Relaxed structures: Immm LiC(011) on Pnma Sb2Se3(101)

5 cells of LiC(011) on 1 of Sb2Se3(101), with [11-1] along [010]; the film is strained by +4.3% and −0.5% in the plane and +0.7% along its normal. The learned potential PET-MAD placed the film on the substrate, for up to three pairs of terminations. DFT then relaxed up to 6 Å on each side of the interface, with the rest of the substrate held and the rest of the film rigid, and the same atoms of each slab alone.

The interface (60 C, 60 Li, 24 Sb and 36 Se atoms), relaxed in r2SCAN+rVV10:
180
Lattice="3.9915 0 0 0 16.7098 0 0 0 60.48" pbc="T T F"
Se 2.996 14.915 6.825
Se 0.998 11.791 8.083
Se 0.988 8.284 8.521
Sb 1.002 14.415 8.482
Sb 2.983 6.592 8.982
Se 0.995 4.117 9.946
Sb 2.994 11.035 9.91
Sb 2.987 1.997 10.56
Se 2.996 13.41 10.92
Se 0.995 0.184 11.285
Se 2.987 6.963 11.579
Se 1.001 10.396 12.094
Sb 0.987 5.099 12.325
Se 2.994 2.97 12.955
Sb 0.998 12.845 12.971
Sb 0.998 0.626 13.936
Se 2.994 15.548 14.099
Sb 2.994 9.497 14.436
Se 2.994 12.143 14.813
Se 2.994 6.311 15.008
Se 0.998 9.389 16.229
Se 0.998 3.556 16.423
Sb 0.998 6.202 16.8
Se 0.998 0.151 17.138
Sb 2.994 15.073 17.301
Sb 2.994 2.855 18.265
Se 0.998 12.729 18.281
Sb 2.994 10.597 18.897
Se 2.994 5.293 19.173
Se 0.998 8.777 19.654
Se 2.994 15.53 19.934
Se 0.998 2.304 20.415
Sb 0.998 13.71 20.691
Sb 0.998 4.742 21.322
Se 2.994 11.578 21.307
Sb 0.998 9.234 22.287
Se 2.994 7.446 22.45
Sb 2.994 1.395 22.788
Se 2.994 4.041 23.165
Se 2.994 14.918 23.359
Se 0.998 1.286 24.58
Se 0.998 12.164 24.774
Sb 0.998 14.809 25.151
Se 0.998 8.759 25.489
Sb 2.994 6.971 25.652
Sb 2.994 11.462 26.616
Se 1.107 4.421 26.819
Sb 3.095 2.338 27.563
Se 2.979 13.85 27.63
Se 3.084 7.299 28.307
Se 1.133 0.529 28.43
Se 0.974 10.818 28.569
Sb 1.106 5.492 29.169
Sb 1.011 13.102 29.792
Se 3.102 3.439 29.898
Sb 2.947 9.584 30.578
Sb 1.242 0.838 31.092
Se 3.231 15.811 31.33
Se 2.977 12.123 31.53
Se 0.946 8.48 31.947
Li 3.364 16.195 34.038
Li 1.105 2.924 34.142
Li 1.895 12.879 34.186
C 1.481 0.589 34.306
Li 2.745 6.187 34.304
Li 0.344 9.563 34.28
C 3.245 3.821 34.538
C 0.052 13.853 34.6
C 2.498 10.495 34.671
C 0.909 7.057 34.769
C 0.813 0.914 35.316
C 2.476 4.207 35.448
C 3.204 14.374 35.37
C 0.067 7.621 35.502
C 1.662 10.99 35.459
Li 2.922 1.907 35.886
Li 3.783 11.953 35.923
Li 1.316 15.303 35.876
Li 0.6 5.195 35.96
Li 2.208 8.6 35.959
Li 0.646 1.016 37.581
Li 2.27 4.359 37.645
Li 1.467 11.072 37.633
Li 3.042 14.413 37.59
Li 3.87 7.722 37.661
C 2.722 2.021 38.067
C 0.367 5.346 38.107
C 1.98 8.716 38.109
C 3.56 12.08 38.086
C 1.135 15.427 38.06
C 2.029 2.422 39.029
C 3.625 5.764 39.029
C 1.23 9.106 39.029
C 2.827 12.448 39.029
C 0.432 15.79 39.029
Li 2.495 0.153 39.463
Li 0.1 3.495 39.463
Li 1.697 6.836 39.463
Li 3.293 10.178 39.463
Li 0.899 13.521 39.463
Li 1.786 2.589 41.188
Li 3.383 5.931 41.188
Li 0.988 9.273 41.188
Li 2.584 12.615 41.188
Li 0.19 15.957 41.188
C 2.258 0.31 41.625
C 3.854 3.652 41.625
C 1.459 6.994 41.625
C 3.056 10.336 41.625
C 0.661 13.678 41.625
C 1.555 0.581 42.624
C 3.152 3.923 42.624
C 0.757 7.265 42.624
C 2.353 10.607 42.624
C 3.95 13.949 42.624
Li 3.618 1.654 43.058
Li 1.223 4.996 43.058
Li 2.82 8.338 43.058
Li 0.425 11.68 43.058
Li 2.022 15.021 43.058
Li 1.313 0.748 44.782
Li 2.909 4.09 44.782
Li 0.514 7.432 44.782
Li 2.111 10.774 44.782
Li 3.708 14.116 44.782
C 3.381 1.811 45.22
C 0.986 5.153 45.22
C 2.582 8.495 45.22
C 0.188 11.837 45.22
C 1.784 15.179 45.22
C 2.678 2.082 46.219
C 0.283 5.424 46.219
C 1.88 8.766 46.219
C 3.477 12.108 46.219
C 1.082 15.45 46.219
Li 0.75 3.155 46.652
Li 2.346 6.497 46.652
Li 3.943 9.839 46.652
Li 1.548 13.181 46.652
Li 3.145 16.523 46.652
Li 2.436 2.249 48.377
Li 0.041 5.591 48.377
Li 1.637 8.933 48.377
Li 3.234 12.275 48.377
Li 0.839 15.617 48.377
C 0.512 3.312 48.814
C 2.109 6.654 48.814
C 3.705 9.996 48.814
C 1.31 13.338 48.814
C 2.907 16.68 48.814
C 2.173 0.37 49.742
C 3.77 3.712 49.742
C 1.375 7.054 49.742
C 2.971 10.396 49.742
C 0.577 13.738 49.742
Li 0.27 1.369 50.208
Li 1.866 4.711 50.208
Li 3.463 8.053 50.208
Li 1.068 11.395 50.208
Li 2.665 14.737 50.208
Li 1.965 0.496 51.93
Li 3.562 3.838 51.93
Li 1.167 7.179 51.93
Li 2.763 10.521 51.93
Li 0.368 13.864 51.93
C 0.078 1.473 52.403
C 1.675 4.815 52.403
C 3.272 8.157 52.403
C 0.877 11.499 52.403
C 2.473 14.841 52.403
C 3.286 1.939 53.257
C 0.891 5.281 53.257
C 2.488 8.623 53.257
C 0.093 11.965 53.257
C 1.689 15.307 53.257
Li 1.428 2.885 53.619
Li 3.024 6.227 53.619
Li 0.629 9.569 53.619
Li 2.226 12.911 53.619
Li 3.823 16.253 53.619

The strained slab of Immm LiC(011) alone (60 C and 60 Li atoms), relaxed in r2SCAN+rVV10:
120
Lattice="3.9915 0 0 0 16.7098 0 0 0 33.6" pbc="T T F"
Li 1.112 2.874 7.094
Li 2.709 6.215 7.094
Li 0.314 9.556 7.095
Li 1.91 12.899 7.095
Li 3.506 16.241 7.094
C 1.661 0.482 7.471
C 3.258 3.824 7.471
C 0.864 7.165 7.472
C 2.461 10.506 7.473
C 0.065 13.849 7.472
C 0.864 0.947 8.316
C 2.461 4.288 8.317
C 0.067 7.629 8.317
C 1.663 10.972 8.317
C 3.259 14.314 8.316
Li 2.981 1.923 8.805
Li 0.587 5.264 8.805
Li 2.184 8.605 8.805
Li 3.78 11.948 8.805
Li 1.385 15.291 8.805
Li 0.674 1.052 10.508
Li 2.271 4.393 10.509
Li 3.867 7.735 10.509
Li 1.472 11.078 10.509
Li 3.069 14.42 10.508
C 2.763 2.053 10.976
C 0.369 5.395 10.976
C 1.965 8.737 10.976
C 3.562 12.079 10.976
C 1.167 15.421 10.976
C 2.039 2.444 11.917
C 3.636 5.786 11.917
C 1.241 9.128 11.917
C 2.837 12.47 11.917
C 0.443 15.812 11.917
Li 2.506 0.174 12.351
Li 0.111 3.517 12.351
Li 1.707 6.858 12.351
Li 3.304 10.2 12.351
Li 0.909 13.542 12.351
Li 1.797 2.611 14.076
Li 3.393 5.953 14.076
Li 0.998 9.295 14.076
Li 2.595 12.637 14.076
Li 0.2 15.979 14.076
C 2.268 0.332 14.513
C 3.865 3.674 14.513
C 1.47 7.016 14.513
C 3.066 10.358 14.513
C 0.671 13.7 14.513
C 1.566 0.603 15.512
C 3.162 3.945 15.512
C 0.767 7.287 15.512
C 2.364 10.629 15.512
C 3.961 13.971 15.512
Li 3.629 1.675 15.946
Li 1.234 5.018 15.946
Li 2.83 8.36 15.946
Li 0.435 11.701 15.946
Li 2.032 15.043 15.946
Li 1.323 0.77 17.67
Li 2.92 4.112 17.67
Li 0.525 7.454 17.67
Li 2.121 10.796 17.67
Li 3.718 14.138 17.67
C 3.391 1.833 18.107
C 0.996 5.175 18.107
C 2.593 8.517 18.107
C 0.198 11.859 18.107
C 1.794 15.201 18.107
C 2.689 2.104 19.107
C 0.294 5.446 19.107
C 1.89 8.788 19.107
C 3.487 12.13 19.107
C 1.092 15.472 19.107
Li 0.76 3.177 19.54
Li 2.357 6.518 19.54
Li 3.954 9.861 19.54
Li 1.559 13.203 19.54
Li 3.155 16.544 19.54
Li 2.446 2.271 21.265
Li 0.051 5.613 21.265
Li 1.648 8.955 21.265
Li 3.244 12.297 21.265
Li 0.85 15.639 21.265
C 0.523 3.334 21.702
C 2.119 6.676 21.702
C 3.716 10.018 21.702
C 1.321 13.36 21.702
C 2.917 16.702 21.702
C 2.184 0.392 22.629
C 3.78 3.734 22.629
C 1.385 7.076 22.629
C 2.982 10.418 22.629
C 0.587 13.76 22.629
Li 0.28 1.391 23.096
Li 1.877 4.733 23.096
Li 3.473 8.075 23.096
Li 1.079 11.417 23.096
Li 2.675 14.759 23.096
Li 1.975 0.517 24.818
Li 3.572 3.86 24.818
Li 1.177 7.201 24.818
Li 2.774 10.543 24.818
Li 0.379 13.885 24.818
C 0.089 1.495 25.291
C 1.685 4.837 25.291
C 3.282 8.179 25.291
C 0.887 11.521 25.291
C 2.484 14.863 25.291
C 3.296 1.961 26.145
C 0.901 5.303 26.145
C 2.498 8.645 26.145
C 0.103 11.987 26.145
C 1.7 15.329 26.145
Li 1.438 2.907 26.507
Li 3.035 6.249 26.507
Li 0.64 9.591 26.507
Li 2.236 12.933 26.507
Li 3.833 16.275 26.507
